Relaxed structures: P63/mmc Ta4AlC3(0001) on P4/ncc Sr3SiO5(110)

12 cells of Ta4AlC3(0001) on 1 of Sr3SiO5(110), with [1-210] along [1-10]; the film is strained by +4.3% and −0.1% in the plane and −1.7% along its normal. The learned potential PET-MAD placed the film on the substrate, for up to three pairs of terminations. DFT then relaxed up to 6 Å on each side of the interface, with the rest of the substrate held and the rest of the film rigid, and the same atoms of each slab alone.

The interface (12 Al, 36 C, 80 O, 16 Si, 48 Sr and 48 Ta atoms), relaxed in r2SCAN+rVV10:
240
Lattice="9.7616 0 0 0 10.7872 0 0 0 46.08" pbc="T T F"
Sr 5.077 8.151 6.755
O 7.12 8.698 7.145
O 7.098 2.834 7.287
Sr 7.771 0.193 7.436
Sr 7.636 5.139 7.592
Sr 4.956 2.614 7.925
O 5.276 6.203 8.16
O 4.321 9.67 8.355
O 0.051 0.911 8.461
O 0.006 4.439 8.494
O 6.069 0.807 9.135
O 3.73 4.256 9.331
Si 4.945 5.325 9.524
Si 4.733 10.724 9.544
Sr 8.052 2.581 9.731
Sr 1.747 2.79 9.683
O 8.455 6.396 9.731
Sr 6.831 8.172 9.671
Si 0.106 0.001 9.807
O 3.62 1.11 9.822
O 6.244 4.34 9.808
Si 9.751 5.402 9.802
Sr 2.94 8.051 9.825
O 1.29 9.719 9.99
O 8.436 10.006 9.997
O 1.313 6.277 10.115
O 4.702 6.388 10.74
O 5.005 9.794 10.865
O 0.271 1.13 10.993
O 9.517 4.33 11.03
Sr 4.853 2.706 11.482
Sr 9.745 8.091 11.461
Sr 2.423 0.048 12.082
O 7.274 2.366 12.085
O 2.456 3 12.104
Sr 7.34 5.355 12.058
O 7.282 7.873 12.137
Sr 2.447 5.46 12.19
O 2.506 8.277 12.191
Sr 7.285 10.704 12.172
Sr 0 2.697 12.755
Sr 4.881 8.09 12.755
O 4.632 0.995 13.291
O 5.129 4.399 13.291
O 0.248 6.388 13.291
O 9.513 9.792 13.291
O 1.274 0.995 14.316
O 8.488 4.399 14.316
O 3.607 6.388 14.316
O 6.154 9.792 14.316
Si 0 0 14.565
Si 4.881 0 14.565
Sr 3.071 2.697 14.565
Sr 6.69 2.697 14.565
Si 0 5.394 14.565
Si 4.881 5.394 14.565
Sr 1.81 8.09 14.565
Sr 7.952 8.09 14.565
O 8.488 0.995 14.813
O 1.274 4.399 14.813
O 6.154 6.388 14.813
O 3.607 9.792 14.813
O 5.129 0.995 15.838
O 4.632 4.399 15.838
O 9.513 6.388 15.838
O 0.248 9.792 15.838
Sr 0 2.697 16.375
Sr 4.881 8.09 16.375
Sr 7.321 0.075 17.005
O 2.44 2.415 17.005
O 7.321 2.979 17.005
Sr 2.44 5.318 17.005
Sr 7.321 5.469 17.005
O 2.44 7.809 17.005
O 7.321 8.372 17.005
Sr 2.44 10.712 17.005
Sr 4.881 2.697 17.636
Sr 0 8.09 17.636
O 9.513 0.995 18.172
O 0.248 4.399 18.172
O 5.129 6.388 18.172
O 4.632 9.792 18.172
O 6.154 0.995 19.197
O 3.607 4.399 19.197
O 8.488 6.388 19.197
O 1.274 9.792 19.197
Si 0 0 19.446
Si 4.881 0 19.446
Sr 1.81 2.697 19.446
Sr 7.952 2.697 19.446
Si 0 5.394 19.446
Si 4.881 5.394 19.446
Sr 3.071 8.09 19.446
Sr 6.69 8.09 19.446
O 3.607 0.995 19.694
O 6.154 4.399 19.694
O 1.274 6.388 19.694
O 8.488 9.792 19.694
O 0.248 0.995 20.719
O 9.513 4.399 20.719
O 4.632 6.388 20.719
O 5.129 9.792 20.719
Sr 4.902 2.698 21.212
Sr 9.749 8.067 21.225
Sr 2.462 5.448 21.775
O 2.373 8.366 21.822
Sr 7.326 10.761 21.841
Sr 2.462 0.105 21.86
O 2.423 3.001 21.875
O 7.407 7.856 21.882
O 7.334 2.469 22.002
Sr 7.285 5.288 21.986
Sr 0.002 2.733 22.597
Sr 4.845 8.105 22.564
O 4.62 0.989 22.886
O 5.03 4.295 23.035
O 0.353 6.105 23.043
O 9.541 9.838 23.258
O 6.228 9.953 23.924
O 3.472 6.316 24.025
O 1.453 1.063 24.091
O 6.1 6.43 24.086
Sr 1.793 8.137 24.089
Si 4.858 0.005 24.183
Sr 3.195 2.797 24.177
Si 4.85 5.42 24.237
Sr 7.759 8.095 24.187
O 3.636 9.707 24.339
O 8.54 4.383 24.372
Si 0.159 0.119 24.464
Sr 6.653 2.649 24.454
Si 0.094 5.349 24.481
O 8.74 1.203 24.785
O 1.274 4.289 24.998
O 4.784 1.064 25.421
O 0.108 6.631 25.514
O 4.623 4.503 25.554
O 0.656 9.949 25.709
Sr 9.661 2.754 26.526
Sr 2.894 0.018 26.55
Sr 2.723 5.614 26.561
Sr 9.479 8.3 27.106
O 1.684 1.892 28.359
O 1.661 7.335 28.424
Ta 0.146 1.057 29.715
Ta 3.3 1.099 29.75
Ta 6.615 1.1 29.729
Ta 1.734 3.68 29.716
Ta 5.003 3.816 29.727
Ta 6.622 6.51 29.738
Ta 5.006 9.203 29.748
Ta 8.227 3.808 29.754
Ta 0.152 6.432 29.771
Ta 3.309 6.496 29.765
Ta 1.747 9.075 29.771
Ta 8.209 9.208 29.831
C 1.732 0.189 30.898
C 4.995 0.196 30.89
C 8.211 0.218 30.909
C 0.084 2.885 30.876
C 3.383 2.909 30.875
C 6.604 2.892 30.875
C 1.745 5.569 30.905
C 5 5.581 30.886
C 8.209 5.588 30.902
C 0.086 8.276 30.919
C 3.391 8.298 30.904
C 6.593 8.274 30.913
Ta 4.982 2.007 32.143
Ta 8.235 2.004 32.148
Ta 3.355 4.698 32.142
Ta 3.36 10.099 32.15
Ta 1.727 2.017 32.175
Ta 0.104 4.701 32.154
Ta 6.608 4.693 32.165
Ta 1.731 7.405 32.195
Ta 4.981 7.395 32.156
Ta 8.232 7.383 32.169
Ta 0.106 10.108 32.163
Ta 6.604 10.091 32.177
C 0.105 1.123 33.486
C 3.354 1.122 33.486
C 6.608 1.12 33.489
C 1.732 3.813 33.491
C 4.984 3.81 33.491
C 8.237 3.815 33.493
C 0.106 6.505 33.492
C 3.356 6.508 33.492
C 6.606 6.506 33.493
C 1.732 9.21 33.494
C 4.982 9.205 33.493
C 8.237 9.208 33.498
Ta 1.73 0.229 34.797
Ta 4.984 0.229 34.797
Ta 8.238 0.229 34.797
Ta 0.103 2.926 34.797
Ta 3.357 2.926 34.797
Ta 6.611 2.926 34.797
Ta 1.73 5.622 34.797
Ta 4.984 5.622 34.797
Ta 8.238 5.622 34.797
Ta 0.103 8.319 34.797
Ta 3.357 8.319 34.797
Ta 6.611 8.319 34.797
C 1.729 2.036 36.069
C 4.983 2.036 36.069
C 8.237 2.036 36.069
C 0.102 4.733 36.069
C 3.356 4.733 36.069
C 6.61 4.733 36.069
C 1.729 7.43 36.069
C 4.983 7.43 36.069
C 8.237 7.43 36.069
C 0.102 10.127 36.069
C 3.356 10.127 36.069
C 6.61 10.127 36.069
Ta 0.103 1.152 37.232
Ta 3.357 1.152 37.232
Ta 6.61 1.152 37.232
Ta 1.73 3.849 37.232
Ta 4.984 3.849 37.232
Ta 8.237 3.849 37.232
Ta 0.103 6.546 37.232
Ta 3.357 6.546 37.232
Ta 6.61 6.546 37.232
Ta 1.73 9.242 37.232
Ta 4.984 9.242 37.232
Ta 8.237 9.242 37.232
Al 1.73 0.267 39.391
Al 4.984 0.267 39.391
Al 8.238 0.267 39.391
Al 0.104 2.964 39.391
Al 3.357 2.964 39.391
Al 6.611 2.964 39.391
Al 1.73 5.661 39.391
Al 4.984 5.661 39.391
Al 8.238 5.661 39.391
Al 0.104 8.357 39.391
Al 3.357 8.357 39.391
Al 6.611 8.357 39.391

The strained slab of P63/mmc Ta4AlC3(0001) alone (12 Al, 36 C and 48 Ta atoms), relaxed in r2SCAN+rVV10:
96
Lattice="9.7616 0 0 0 10.7872 0 0 0 23.04" pbc="T T F"
Ta 0.117 1.129 6.7
Ta 3.371 1.129 6.7
Ta 6.625 1.129 6.7
Ta 1.744 3.825 6.7
Ta 4.998 3.825 6.7
Ta 8.252 3.825 6.7
Ta 0.117 6.522 6.7
Ta 3.371 6.522 6.7
Ta 6.625 6.522 6.7
Ta 1.744 9.219 6.7
Ta 4.998 9.219 6.7
Ta 8.252 9.219 6.7
C 1.744 0.246 7.826
C 4.998 0.246 7.826
C 8.252 0.246 7.826
C 0.117 2.943 7.826
C 3.371 2.943 7.826
C 6.625 2.943 7.826
C 1.744 5.64 7.826
C 4.998 5.64 7.826
C 8.252 5.64 7.826
C 0.117 8.337 7.826
C 3.371 8.337 7.826
C 6.625 8.337 7.826
Ta 1.744 2.061 9.112
Ta 4.998 2.061 9.112
Ta 8.252 2.061 9.112
Ta 0.117 4.757 9.112
Ta 3.371 4.757 9.112
Ta 6.625 4.757 9.112
Ta 1.744 7.454 9.112
Ta 4.998 7.454 9.112
Ta 8.252 7.454 9.112
Ta 0.117 10.151 9.112
Ta 3.371 10.151 9.112
Ta 6.625 10.151 9.112
C 0.117 1.171 10.441
C 3.371 1.171 10.441
C 6.625 1.171 10.441
C 1.744 3.867 10.441
C 4.998 3.867 10.441
C 8.252 3.867 10.441
C 0.117 6.564 10.441
C 3.371 6.564 10.441
C 6.625 6.564 10.441
C 1.744 9.261 10.441
C 4.998 9.261 10.441
C 8.252 9.261 10.441
Ta 1.744 0.285 11.734
Ta 4.998 0.285 11.734
Ta 8.252 0.285 11.734
Ta 0.117 2.982 11.734
Ta 3.371 2.982 11.734
Ta 6.625 2.982 11.734
Ta 1.744 5.679 11.734
Ta 4.998 5.679 11.734
Ta 8.252 5.679 11.734
Ta 0.117 8.376 11.734
Ta 3.371 8.376 11.734
Ta 6.625 8.376 11.734
C 1.743 2.093 13.006
C 4.997 2.093 13.006
C 8.251 2.093 13.006
C 0.117 4.79 13.006
C 3.37 4.79 13.006
C 6.624 4.79 13.006
C 1.743 7.486 13.006
C 4.997 7.486 13.006
C 8.251 7.486 13.006
C 0.117 10.183 13.006
C 3.37 10.183 13.006
C 6.624 10.183 13.006
Ta 0.117 1.208 14.168
Ta 3.371 1.208 14.168
Ta 6.625 1.208 14.168
Ta 1.744 3.905 14.168
Ta 4.998 3.905 14.168
Ta 8.252 3.905 14.168
Ta 0.117 6.602 14.168
Ta 3.371 6.602 14.168
Ta 6.625 6.602 14.168
Ta 1.744 9.299 14.168
Ta 4.998 9.299 14.168
Ta 8.252 9.299 14.168
Al 1.745 0.323 16.328
Al 4.999 0.323 16.328
Al 8.253 0.323 16.328
Al 0.118 3.02 16.328
Al 3.372 3.02 16.328
Al 6.626 3.02 16.328
Al 1.745 5.717 16.328
Al 4.999 5.717 16.328
Al 8.253 5.717 16.328
Al 0.118 8.414 16.328
Al 3.372 8.414 16.328
Al 6.626 8.414 16.328

The interface (12 Al, 36 C, 80 O, 16 Si, 48 Sr and 48 Ta atoms), relaxed in r2SCAN+rVV10:
240
Lattice="9.7616 0 0 0 10.7872 0 0 0 44.8" pbc="T T F"
O 6.823 2.917 6.668
O 7.824 8.396 6.658
Sr 7.28 5.255 6.844
Sr 7.367 10.729 6.837
Sr 4.749 2.405 7.168
Sr 0.114 7.836 7.167
O 9.662 4.803 7.49
O 4.971 10.264 7.47
O 9.488 0.909 7.686
O 5.175 6.287 7.672
O 3.806 4.108 8.7
O 1.08 9.508 8.713
Sr 7.974 2.668 8.909
Si 4.896 5.316 8.937
Sr 6.672 8.075 8.872
Si 9.753 10.717 8.949
Si 4.853 0.073 8.967
Sr 1.767 2.731 9.047
Si 0.02 5.46 8.96
Sr 3.108 8.113 9.047
O 6.092 1.139 9.102
O 8.55 6.54 9.054
O 3.524 0.998 9.206
O 1.353 6.383 9.187
O 6.298 4.517 9.288
O 8.35 9.922 9.298
O 9.683 4.288 10.094
O 4.945 9.66 10.07
O 0.391 0.925 10.198
O 4.489 6.309 10.184
Sr 4.915 2.737 10.76
Sr 9.722 8.127 10.759
Sr 2.449 0.073 11.413
O 7.398 2.451 11.432
O 2.43 2.983 11.386
Sr 7.368 5.364 11.389
Sr 2.429 5.469 11.411
O 7.244 7.842 11.423
O 2.448 8.368 11.385
Sr 7.269 10.756 11.388
Sr 0 2.697 12.023
Sr 4.881 8.09 12.023
O 4.632 0.995 12.559
O 5.129 4.399 12.559
O 0.248 6.388 12.559
O 9.513 9.792 12.559
O 1.274 0.995 13.584
O 8.488 4.399 13.584
O 3.607 6.388 13.584
O 6.154 9.792 13.584
Si 0 0 13.833
Si 4.881 0 13.833
Sr 3.071 2.697 13.833
Sr 6.69 2.697 13.833
Si 0 5.394 13.833
Si 4.881 5.394 13.833
Sr 1.81 8.09 13.833
Sr 7.952 8.09 13.833
O 8.488 0.995 14.081
O 1.274 4.399 14.081
O 6.154 6.388 14.081
O 3.607 9.792 14.081
O 5.129 0.995 15.106
O 4.632 4.399 15.106
O 9.513 6.388 15.106
O 0.248 9.792 15.106
Sr 0 2.697 15.642
Sr 4.881 8.09 15.642
Sr 7.321 0.075 16.273
O 2.44 2.415 16.273
O 7.321 2.979 16.273
Sr 2.44 5.318 16.273
Sr 7.321 5.469 16.273
O 2.44 7.809 16.273
O 7.321 8.372 16.273
Sr 2.44 10.712 16.273
Sr 4.881 2.697 16.904
Sr 0 8.09 16.904
O 9.513 0.995 17.44
O 0.248 4.399 17.44
O 5.129 6.388 17.44
O 4.632 9.792 17.44
O 6.154 0.995 18.465
O 3.607 4.399 18.465
O 8.488 6.388 18.465
O 1.274 9.792 18.465
Si 0 0 18.714
Si 4.881 0 18.714
Sr 1.81 2.697 18.714
Sr 7.952 2.697 18.714
Si 0 5.394 18.714
Si 4.881 5.394 18.714
Sr 3.071 8.09 18.714
Sr 6.69 8.09 18.714
O 3.607 0.995 18.962
O 6.154 4.399 18.962
O 1.274 6.388 18.962
O 8.488 9.792 18.962
O 0.248 0.995 19.987
O 9.513 4.399 19.987
O 4.632 6.388 19.987
O 5.129 9.792 19.987
Sr 4.903 2.705 20.506
Sr 9.739 8.099 20.506
Sr 2.47 0.069 21.115
O 2.495 2.967 21.146
Sr 2.411 5.463 21.115
O 2.386 8.361 21.146
O 7.293 2.456 21.201
Sr 7.335 5.327 21.196
O 7.349 7.85 21.201
Sr 7.307 10.72 21.196
Sr 0.007 2.694 21.798
Sr 4.873 8.088 21.798
O 4.732 0.879 22.205
O 0.148 6.273 22.205
O 5.132 4.417 22.365
O 9.51 9.811 22.366
O 1.407 0.984 23.345
O 3.474 6.378 23.346
O 8.412 4.402 23.45
O 6.23 9.796 23.45
Sr 3.189 2.737 23.541
Si 9.743 5.344 23.548
Sr 1.692 8.13 23.542
Si 4.899 10.737 23.548
Si 0.04 0.07 23.601
Sr 6.625 2.661 23.637
Si 4.84 5.464 23.601
Sr 8.017 8.055 23.638
O 8.634 1.209 23.724
O 1.186 4.213 23.721
O 6.008 6.602 23.723
O 3.695 9.607 23.722
O 4.753 1.023 24.746
O 0.127 6.416 24.747
O 4.527 4.528 24.878
O 0.354 9.922 24.879
Sr 9.707 2.71 25.402
Sr 4.934 8.102 25.402
Sr 2.533 0.064 25.579
Sr 2.347 5.456 25.579
O 2.225 2.499 26.285
O 2.655 7.892 26.286
Ta 2.381 2.462 28.219
Ta 2.497 7.856 28.218
Ta 5.709 2.414 28.532
Ta 4.105 5.125 28.547
Ta 7.331 5.115 28.532
Ta 8.931 7.807 28.532
Ta 0.773 10.518 28.546
Ta 7.309 10.509 28.532
Ta 8.897 2.418 28.594
Ta 0.777 5.117 28.581
Ta 5.743 7.812 28.594
Ta 4.102 10.51 28.581
C 0.826 1.544 29.641
C 4.05 1.559 29.628
C 2.442 4.245 29.632
C 4.052 6.937 29.641
C 0.829 6.953 29.629
C 2.437 9.638 29.632
C 7.288 1.53 29.688
C 5.708 4.22 29.662
C 8.924 4.235 29.703
C 7.352 6.924 29.688
C 5.717 9.629 29.703
C 8.932 9.614 29.662
Ta 2.438 0.697 30.89
Ta 0.833 3.35 30.922
Ta 4.045 3.351 30.907
Ta 2.441 6.09 30.89
Ta 0.834 8.745 30.907
Ta 4.045 8.743 30.922
Ta 5.71 0.65 30.961
Ta 8.93 0.644 30.953
Ta 7.306 3.359 30.958
Ta 5.71 6.037 30.953
Ta 8.93 6.043 30.961
Ta 7.335 8.752 30.958
C 2.441 2.465 32.253
C 5.681 2.466 32.269
C 8.95 2.463 32.267
C 0.82 5.158 32.262
C 4.061 5.161 32.256
C 7.321 5.159 32.269
C 2.438 7.859 32.253
C 5.691 7.857 32.267
C 8.959 7.859 32.269
C 0.818 10.555 32.256
C 4.058 10.551 32.262
C 7.319 10.553 32.269
Ta 0.812 1.576 33.56
Ta 4.066 1.576 33.56
Ta 7.32 1.576 33.56
Ta 2.439 4.272 33.56
Ta 5.693 4.272 33.56
Ta 8.947 4.272 33.56
Ta 0.812 6.969 33.56
Ta 4.066 6.969 33.56
Ta 7.32 6.969 33.56
Ta 2.439 9.666 33.56
Ta 5.693 9.666 33.56
Ta 8.947 9.666 33.56
C 2.439 0.686 34.832
C 5.692 0.686 34.832
C 8.946 0.686 34.832
C 0.812 3.383 34.832
C 4.066 3.383 34.832
C 7.32 3.383 34.832
C 2.439 6.08 34.832
C 5.692 6.08 34.832
C 8.946 6.08 34.832
C 0.812 8.777 34.832
C 4.066 8.777 34.832
C 7.32 8.777 34.832
Ta 2.439 2.499 35.994
Ta 5.693 2.499 35.994
Ta 8.947 2.499 35.994
Ta 0.812 5.196 35.994
Ta 4.066 5.196 35.994
Ta 7.32 5.196 35.994
Ta 2.439 7.893 35.994
Ta 5.693 7.893 35.994
Ta 8.947 7.893 35.994
Ta 0.812 10.589 35.994
Ta 4.066 10.589 35.994
Ta 7.32 10.589 35.994
Al 0.813 1.614 38.154
Al 4.067 1.614 38.154
Al 7.321 1.614 38.154
Al 2.44 4.311 38.154
Al 5.694 4.311 38.154
Al 8.948 4.311 38.154
Al 0.813 7.007 38.154
Al 4.067 7.007 38.154
Al 7.321 7.007 38.154
Al 2.44 9.704 38.154
Al 5.694 9.704 38.154
Al 8.948 9.704 38.154

The interface (12 Al, 36 C, 80 O, 16 Si, 48 Sr and 48 Ta atoms), relaxed in r2SCAN+rVV10:
240
Lattice="9.7616 0 0 0 10.7872 0 0 0 44.8" pbc="T T F"
O 6.823 2.917 6.85
O 7.824 8.396 6.84
Sr 7.28 5.255 7.026
Sr 7.367 10.729 7.019
Sr 0.114 7.836 7.349
Sr 4.749 2.405 7.35
O 9.662 4.803 7.672
O 4.971 10.264 7.652
O 9.488 0.909 7.868
O 5.175 6.287 7.853
O 3.806 4.108 8.881
O 1.08 9.508 8.895
Si 4.853 0.073 9.149
Sr 7.974 2.668 9.09
Si 4.896 5.316 9.119
Si 0.02 5.46 9.142
Sr 6.672 8.075 9.054
Si 9.753 10.717 9.131
Sr 1.767 2.731 9.228
O 8.55 6.54 9.236
Sr 3.108 8.113 9.229
O 6.092 1.139 9.283
O 3.524 0.998 9.388
O 1.353 6.383 9.369
O 6.298 4.517 9.47
O 8.35 9.922 9.479
O 9.683 4.288 10.275
O 4.945 9.66 10.252
O 0.391 0.925 10.379
O 4.489 6.309 10.366
Sr 4.915 2.737 10.942
Sr 9.722 8.127 10.941
Sr 2.449 0.073 11.595
O 7.398 2.451 11.613
O 2.43 2.983 11.568
Sr 7.368 5.364 11.57
Sr 2.429 5.469 11.593
O 7.244 7.842 11.605
O 2.448 8.368 11.567
Sr 7.269 10.756 11.57
Sr 0 2.697 12.205
Sr 4.881 8.09 12.205
O 4.632 0.995 12.741
O 5.129 4.399 12.741
O 0.248 6.388 12.741
O 9.513 9.792 12.741
O 1.274 0.995 13.766
O 8.488 4.399 13.766
O 3.607 6.388 13.766
O 6.154 9.792 13.766
Si 0 0 14.014
Si 4.881 0 14.014
Sr 3.071 2.697 14.014
Sr 6.69 2.697 14.014
Si 0 5.394 14.014
Si 4.881 5.394 14.014
Sr 1.81 8.09 14.014
Sr 7.952 8.09 14.014
O 8.488 0.995 14.263
O 1.274 4.399 14.263
O 6.154 6.388 14.263
O 3.607 9.792 14.263
O 5.129 0.995 15.288
O 4.632 4.399 15.288
O 9.513 6.388 15.288
O 0.248 9.792 15.288
Sr 0 2.697 15.824
Sr 4.881 8.09 15.824
Sr 7.321 0.075 16.455
O 2.44 2.415 16.455
O 7.321 2.979 16.455
Sr 2.44 5.318 16.455
Sr 7.321 5.469 16.455
O 2.44 7.809 16.455
O 7.321 8.372 16.455
Sr 2.44 10.712 16.455
Sr 4.881 2.697 17.086
Sr 0 8.09 17.086
O 9.513 0.995 17.622
O 0.248 4.399 17.622
O 5.129 6.388 17.622
O 4.632 9.792 17.622
O 6.154 0.995 18.647
O 3.607 4.399 18.647
O 8.488 6.388 18.647
O 1.274 9.792 18.647
Si 0 0 18.895
Si 4.881 0 18.895
Sr 1.81 2.697 18.895
Sr 7.952 2.697 18.895
Si 0 5.394 18.895
Si 4.881 5.394 18.895
Sr 3.071 8.09 18.895
Sr 6.69 8.09 18.895
O 3.607 0.995 19.144
O 6.154 4.399 19.144
O 1.274 6.388 19.144
O 8.488 9.792 19.144
O 0.248 0.995 20.169
O 9.513 4.399 20.169
O 4.632 6.388 20.169
O 5.129 9.792 20.169
Sr 4.895 2.716 20.68
Sr 9.746 8.109 20.68
Sr 2.469 0.072 21.314
O 2.49 2.966 21.324
Sr 2.412 5.465 21.314
O 2.39 8.36 21.323
O 7.296 2.472 21.374
Sr 7.338 5.337 21.374
O 7.346 7.865 21.374
Sr 7.303 10.731 21.374
Sr 0.012 2.701 21.96
Sr 4.868 8.095 21.96
O 4.754 0.906 22.373
O 0.128 6.3 22.375
O 5.12 4.431 22.534
O 9.521 9.823 22.534
O 1.376 1.025 23.546
O 3.502 6.42 23.544
O 8.459 4.383 23.637
O 6.183 9.777 23.638
Sr 3.195 2.741 23.741
Si 9.76 5.375 23.722
Sr 1.685 8.134 23.74
Si 4.882 10.769 23.721
Si 0.029 0.078 23.776
Sr 6.623 2.676 23.799
Si 4.849 5.474 23.776
Sr 8.018 8.068 23.799
O 8.599 1.194 23.89
O 1.242 4.287 23.873
O 6.04 6.59 23.892
O 3.637 9.682 23.871
O 4.769 1.056 24.918
O 0.11 6.448 24.921
O 4.543 4.533 25.051
O 0.333 9.925 25.052
Sr 9.76 2.748 25.464
Sr 4.885 8.148 25.466
Sr 2.52 0.051 25.833
Sr 2.357 5.446 25.837
O 2.212 2.437 26.374
O 2.668 7.835 26.377
Al 2.608 2.679 28.059
Al 2.3 8.07 28.069
Al 8.651 2.202 28.438
Al 5.769 2.317 28.387
Al 7.362 4.755 28.44
Al 0.414 4.854 28.378
Al 4.458 4.907 28.411
Al 5.979 7.584 28.44
Al 8.837 7.69 28.386
Al 7.256 10.136 28.423
Al 0.401 10.316 28.412
Al 4.453 10.27 28.374
Ta 2.441 4.13 30.45
Ta 2.416 9.525 30.448
Ta 0.764 1.404 30.504
Ta 4.072 1.414 30.499
Ta 0.786 6.806 30.495
Ta 4.093 6.796 30.5
Ta 7.271 1.364 30.62
Ta 8.908 4.059 30.65
Ta 7.347 6.755 30.627
Ta 5.711 9.452 30.645
Ta 8.886 9.469 30.644
Ta 5.733 4.077 30.651
C 2.42 0.52 31.683
C 0.832 3.203 31.721
C 4.038 3.207 31.724
C 2.438 5.913 31.682
C 0.82 8.601 31.721
C 4.026 8.597 31.719
C 5.645 0.499 31.771
C 8.948 0.508 31.768
C 7.309 3.154 31.825
C 5.669 5.903 31.771
C 8.977 5.893 31.773
C 7.311 8.549 31.823
Ta 2.427 2.319 32.965
Ta 5.669 2.287 33.038
Ta 8.943 2.284 33.037
Ta 0.824 5.013 32.988
Ta 4.039 5.013 32.994
Ta 2.431 7.713 32.963
Ta 5.677 7.679 33.037
Ta 8.953 7.682 33.037
Ta 0.82 10.405 32.993
Ta 4.035 10.406 32.987
Ta 7.315 4.985 33.053
Ta 7.306 10.379 33.051
C 0.803 1.414 34.325
C 4.056 1.414 34.325
C 7.31 1.414 34.325
C 2.429 4.111 34.325
C 5.683 4.111 34.325
C 8.937 4.111 34.325
C 0.803 6.808 34.325
C 4.056 6.808 34.325
C 7.31 6.808 34.325
C 2.429 9.504 34.325
C 5.683 9.504 34.325
C 8.937 9.504 34.325
Ta 2.431 0.535 35.625
Ta 5.684 0.535 35.625
Ta 8.938 0.535 35.625
Ta 0.804 3.232 35.625
Ta 4.058 3.232 35.625
Ta 7.311 3.232 35.625
Ta 2.431 5.929 35.625
Ta 5.684 5.929 35.625
Ta 8.938 5.929 35.625
Ta 0.804 8.626 35.625
Ta 4.058 8.626 35.625
Ta 7.311 8.626 35.625
C 2.426 2.341 36.892
C 5.68 2.341 36.892
C 8.934 2.341 36.892
C 0.799 5.038 36.892
C 4.053 5.038 36.892
C 7.307 5.038 36.892
C 2.426 7.735 36.892
C 5.68 7.735 36.892
C 8.934 7.735 36.892
C 0.799 10.431 36.892
C 4.053 10.431 36.892
C 7.307 10.431 36.892
Ta 0.795 1.447 38.056
Ta 4.049 1.447 38.056
Ta 7.303 1.447 38.056
Ta 2.422 4.144 38.056
Ta 5.676 4.144 38.056
Ta 8.93 4.144 38.056
Ta 0.795 6.841 38.056
Ta 4.049 6.841 38.056
Ta 7.303 6.841 38.056
Ta 2.422 9.537 38.056
Ta 5.676 9.537 38.056
Ta 8.93 9.537 38.056

The strained slab of P63/mmc Ta4AlC3(0001) alone (12 Al, 36 C and 48 Ta atoms), relaxed in r2SCAN+rVV10:
96
Lattice="9.7616 0 0 0 10.7872 0 0 0 23.04" pbc="T T F"
Al 2.427 2.303 6.643
Al 5.683 2.302 6.643
Al 8.935 2.301 6.643
Al 0.801 4.998 6.643
Al 4.055 4.999 6.643
Al 7.309 5.001 6.643
Al 2.43 7.697 6.643
Al 5.683 7.695 6.643
Al 8.934 7.695 6.643
Al 0.804 10.393 6.643
Al 4.053 10.392 6.643
Al 7.309 10.394 6.643
Ta 0.801 1.419 8.838
Ta 4.055 1.419 8.838
Ta 7.309 1.419 8.839
Ta 2.428 4.116 8.838
Ta 5.682 4.116 8.838
Ta 8.936 4.116 8.838
Ta 0.801 6.812 8.838
Ta 4.055 6.812 8.838
Ta 7.309 6.812 8.839
Ta 2.428 9.509 8.839
Ta 5.682 9.509 8.838
Ta 8.936 9.509 8.838
C 2.428 0.531 10.028
C 5.682 0.531 10.027
C 8.936 0.531 10.027
C 0.801 3.228 10.028
C 4.055 3.228 10.027
C 7.309 3.228 10.028
C 2.428 5.925 10.027
C 5.682 5.925 10.028
C 8.936 5.925 10.027
C 0.801 8.621 10.027
C 4.055 8.622 10.028
C 7.309 8.622 10.027
Ta 2.428 2.331 11.293
Ta 5.682 2.331 11.293
Ta 8.936 2.331 11.293
Ta 0.801 5.028 11.292
Ta 4.055 5.028 11.293
Ta 7.309 5.028 11.293
Ta 2.428 7.725 11.293
Ta 5.682 7.725 11.293
Ta 8.936 7.725 11.292
Ta 0.801 10.422 11.293
Ta 4.055 10.422 11.293
Ta 7.309 10.422 11.292
C 0.801 1.447 12.599
C 4.055 1.447 12.599
C 7.309 1.447 12.599
C 2.428 4.144 12.599
C 5.682 4.144 12.599
C 8.936 4.144 12.599
C 0.801 6.841 12.599
C 4.055 6.841 12.599
C 7.309 6.841 12.599
C 2.428 9.537 12.599
C 5.682 9.537 12.599
C 8.936 9.537 12.599
Ta 2.43 0.568 13.899
Ta 5.684 0.568 13.899
Ta 8.937 0.568 13.899
Ta 0.803 3.265 13.899
Ta 4.057 3.265 13.899
Ta 7.31 3.265 13.899
Ta 2.43 5.962 13.899
Ta 5.684 5.962 13.899
Ta 8.937 5.962 13.899
Ta 0.803 8.659 13.899
Ta 4.057 8.659 13.899
Ta 7.31 8.659 13.899
C 2.425 2.374 15.166
C 5.679 2.374 15.166
C 8.933 2.374 15.166
C 0.798 5.071 15.166
C 4.052 5.071 15.166
C 7.306 5.071 15.166
C 2.425 7.768 15.166
C 5.679 7.768 15.166
C 8.933 7.768 15.166
C 0.798 10.464 15.166
C 4.052 10.464 15.166
C 7.306 10.464 15.166
Ta 0.794 1.48 16.33
Ta 4.048 1.48 16.33
Ta 7.302 1.48 16.33
Ta 2.421 4.177 16.33
Ta 5.675 4.177 16.33
Ta 8.929 4.177 16.33
Ta 0.794 6.874 16.33
Ta 4.048 6.874 16.33
Ta 7.302 6.874 16.33
Ta 2.421 9.57 16.33
Ta 5.675 9.57 16.33
Ta 8.929 9.57 16.33
